Relaxed surfaces of In2PbCdP4 (I-4)

Miller indices refer to the conventional cell with roughly a = 5.9 Å, c = 11.9 Å. A slab's termination, or an adsorbate's site, needn't be the most stable one. Unless it was free, the lattice is the bulk crystal's, which may come from another functional.

A (100) slab (4 Cd, 8 In, 16 P and 4 Pb atoms), relaxed in r2SCAN+rVV10:
32
Lattice="5.9291 0 0 0 11.8612 0 0 0 26.3212" pbc="T T F"
P 2.127 8.142 7.13
P 3.733 9.652 7.202
Pb 2.543 0.033 8.275
In 5.886 8.955 8.554
In 2.666 6.557 8.966
Cd 0.069 2.811 9.514
P 4.276 1.234 10.134
P 1.358 10.397 10.142
P 1.687 4.511 10.181
P 4.654 7.415 10.219
Cd 2.919 8.909 11.483
In 3.042 2.846 11.686
In 5.877 11.781 11.665
Pb 0.04 5.865 11.816
P 1.363 1.516 13.119
P 4.429 10.219 13.094
P 4.465 4.289 13.228
P 1.601 7.447 13.202
Pb 2.925 11.796 14.505
In 5.852 8.777 14.635
In 3.017 5.85 14.656
Cd 0.045 2.979 14.839
P 4.24 1.484 16.102
P 1.278 10.442 16.14
P 1.606 4.466 16.179
P 4.618 7.165 16.187
Cd 2.895 8.741 16.807
In 0.299 0.626 17.356
In 3.008 3.025 17.767
Pb 0.421 5.964 18.046
P 5.161 3.721 19.119
P 0.838 2.211 19.191

A (100) slab (4 Cd, 8 In, 16 P and 4 Pb atoms), relaxed in r2SCAN+rVV10 with the first 16 atoms held:
32
Lattice="5.9291 0 0 0 11.8612 0 0 0 24.8246" pbc="T T F"
Pb 2.965 0 10.175
Cd 0 2.965 10.175
In 2.965 5.931 10.175
In 0 8.896 10.175
P 1.511 4.414 11.635
P 4.425 7.447 11.628
P 4.468 1.516 11.685
P 1.454 10.345 11.678
In 0 0 13.139
In 2.965 2.965 13.139
Pb 0 5.931 13.139
Cd 2.965 8.896 13.139
P 1.461 1.516 14.593
P 4.418 4.414 14.643
P 4.475 10.345 14.6
P 1.504 7.447 14.65
Pb 0.049 5.661 6.81
In 5.075 1.089 7.182
In 2.218 3.653 7.643
Cd 2.959 8.887 8.12
P 1.437 1.413 8.543
P 4.657 10.535 8.596
P 4.42 4.434 8.676
P 1.3 7.239 8.688
Cd 0.074 3.004 16.141
In 3.098 6.082 16.129
In 0.015 8.92 16.169
Pb 2.828 11.721 16.186
P 3.745 2.32 17.283
P 2.293 3.758 17.284
P 3.789 8.094 17.586
P 2.175 9.523 17.715

A (101) slab (6 Cd, 12 In, 24 P and 6 Pb atoms), relaxed in r2SCAN+rVV10 with the first 22 atoms held:
48
Lattice="7.2629 0 0 -2.4225 10.8254 0 0 0 30.3303" pbc="T T F"
Pb 4.843 4.33 11.846
Pb 0 9.742 11.846
P 1.187 1.124 12.513
P 3.608 6.537 12.513
Cd 6.054 0.541 13.172
Cd 1.211 5.953 13.172
P 4.85 2.679 13.876
P 0.007 8.092 13.876
In 2.423 2.164 14.498
In 4.843 7.577 14.498
P 1.182 4.311 15.127
P 3.602 9.724 15.127
In 6.054 3.788 15.824
In 1.211 9.201 15.824
P 2.471 0.542 16.476
P 4.891 5.955 16.476
Pb 0.002 -0.001 17.15
Pb 2.423 5.412 17.15
P 6.03 2.206 17.817
P 1.187 7.619 17.817
Cd 3.634 1.623 18.476
Cd -1.209 7.035 18.476
P 1.873 9.397 7.321
P 0.423 1.541 8.143
Cd -0.362 10.417 8.103
Cd 3.16 5.302 8.606
P 2.155 7.59 8.599
In 5.553 0.36 8.777
P 3.791 3.169 9.662
In 0.09 6.704 9.781
P -1.373 8.69 9.795
In 1.344 2.482 10.323
In 3.549 8.248 10.707
P 0.119 4.67 11.166
P 2.437 10.458 11.156
P 4.842 9.189 19.069
P 2.41 3.785 19.212
In 2.399 8.82 19.695
In -0.043 3.167 19.958
P 3.603 0.019 20.544
P -1.068 5.481 20.587
In 3.72 5.405 20.65
In -1.325 10.379 21.026
P 2.786 7.409 21.809
P 0.141 1.673 21.974
Pb -0.434 7.316 22.492
P 4.397 8.576 22.701
Pb 5.229 0.284 22.792

A (121) slab (4 Cd, 8 In, 16 P and 4 Pb atoms), relaxed in r2SCAN+rVV10 with the first 12 atoms held:
32
Lattice="7.2629 0 0 -0.0024 11.0932 0 0 0 24.4859" pbc="T T F"
P 4.848 5.504 10.506
In 2.42 4.754 10.807
P 3.605 9.543 11.154
Cd 1.209 8.716 11.454
P 2.468 2.384 11.769
Pb 0 1.585 12.1
P 1.179 6.339 12.385
In 6.052 5.546 12.747
P 0.005 10.258 13.094
In 4.84 9.508 13.394
P 6.028 3.204 13.742
Cd 3.631 2.377 14.041
P 3.25 8.932 7.309
P 2.684 11.002 7.75
In 1.487 7.206 8.109
P 1.597 4.737 8.346
In 0.358 11.008 8.727
Cd 6.586 4.196 9.195
P 7.073 8.645 9.247
Pb 4.598 7.928 9.445
P 6.077 1.676 9.706
In 3.659 0.734 10.096
P 4.741 7.102 14.288
Pb 2.278 6.262 14.805
P 3.611 11.042 14.984
In 1.187 10.327 15.409
In 0.47 2.782 15.643
P 2.652 3.93 15.908
Cd 6.456 7.468 15.945
P 1.437 8.018 16.6
P 0.035 0.812 17.081
Pb 4.622 1.035 17.164

A (001) slab (6 Cd, 12 In, 24 P and 6 Pb atoms), relaxed in r2SCAN+rVV10 with the first 28 atoms held:
48
Lattice="5.9291 0 0 0 11.8583 0 0 0 32.2118" pbc="T T F"
In 2.965 0 11.691
Cd 0 2.965 11.691
In 2.965 5.929 11.691
Cd 0 8.894 11.691
P 1.511 1.504 13.141
P 4.418 4.425 13.141
P 1.511 7.433 13.141
P 4.418 10.355 13.141
Pb 0 0 14.657
In 2.965 2.965 14.657
Pb 0 5.929 14.657
In 2.965 8.894 14.657
P 4.425 1.511 16.173
P 1.504 4.418 16.173
P 4.425 7.44 16.173
P 1.504 10.347 16.173
Cd 2.965 0 17.622
In 0 2.965 17.622
Cd 2.965 5.929 17.622
In 0 8.894 17.622
P 1.454 1.461 19.071
P 4.475 4.468 19.071
P 1.454 7.39 19.071
P 4.475 10.397 19.071
In 0 0 20.587
Pb 2.965 2.965 20.587
In 0 5.929 20.587
Pb 2.965 8.894 20.587
P 0.604 2.105 7.067
P 5.219 3.786 7.052
Pb 2.908 2.96 8.408
Pb 2.189 8.21 8.781
In 5.548 5.389 9.038
In 0.233 0.517 9.062
P 4.403 7.411 10.103
P 1.496 10.425 10.117
P 1.58 4.433 10.236
P 4.274 1.57 10.27
P 4.351 1.425 22.068
P 1.584 10.447 22.08
P 1.535 4.528 22.166
P 4.418 7.333 22.185
Cd 5.618 9.263 23.25
Cd 0.051 2.864 23.379
In 3.806 5.081 23.47
In 2.912 0.064 23.749
P 0.678 0.848 24.849
P 5.128 11.146 24.894
